Monoclinic Hf4Ir3Au from first principles

Hf4Ir3Au was modelled from Hf4Pt3Pd (Pm; itself a constructed crystal) by replacing Pd by Au, then replacing Pt by Ir.

r2SCAN: meta-GGA DFT (our DFT code), gave the structure
HSE06: hybrid DFT (our DFT code), relaxed for itself
PBEsol: plane-wave DFT (our DFT code), relaxed for itself
SevenNet-l3i5: machine-learned potential, relaxed for itself

Computing times, on virtual CPUs of a shared AMD EPYC server
Method | k-points | One run
r2SCAN (our DFT code) | 7×8×6 | 3.8 min on 1 CPU
r2SCAN (VASP) | 7×8×6 | not given
PBEsol (our DFT code) | 7×8×6 | 2.5 min on 1 CPU
r2SCAN+rVV10 (our DFT code) | 7×8×6 | 88 s on 2 CPUs
HSE06 (our DFT code) | 6×7×5 | 76 s on 8 CPUs
HISS (our DFT code) | 6×7×5 | 80 s on 8 CPUs
SevenNet-l3i5 | n/a | under 1 s on 1 CPU
One run is the wall time to compute the 8-atom cell from scratch, at fixed geometry with those k-points, plus any analysis of its bands, orbitals and charges, which differs between methods.

HSE06 tends to make a metal's bands too wide and its moments too large, so a GGA is often nearer to measurement. The density of states is a broadened average over interpolated bands, and can be 20% or more from the value at the Fermi level itself.

The crystal is monoclinic (Pm). Its primitive cell in extended XYZ format, in Å:
8
Lattice="5.4489 0 -0.0293 0 4.3914 0 -2.1095 0 6.1425" pbc="T T T"
Au 0.718 0 5.289
Hf 0.068 0 0.007
Hf 4.339 0 2.979
Hf 1.791 2.196 3.902
Hf 2.754 2.196 0.95
Ir 1.752 0 2.267
Ir -1.071 2.196 4.751
Ir -0.081 2.196 1.658

At 0 K, SevenNet-l3i5 finds it unstable, with imaginary vibration in a supercell of 64 atoms (down to 33i cm⁻¹).

Formation energy (eV/atom): r2SCAN gives −0.908, HSE06 gives −0.939, PBEsol gives −0.813, SevenNet-l3i5 gives −0.830
Volume per atom (Å³): r2SCAN gives 18.34, HSE06 gives 18.26, PBEsol gives 17.99, SevenNet-l3i5 gives 18.55
Bulk modulus (GPa): SevenNet-l3i5 gives 135
Density of states at E_F (states/eV per atom): r2SCAN gives 0.60, HSE06 gives 0.46, PBEsol gives 0.63

It has no band gap in r2SCAN. It has none in HSE06 or HISS either.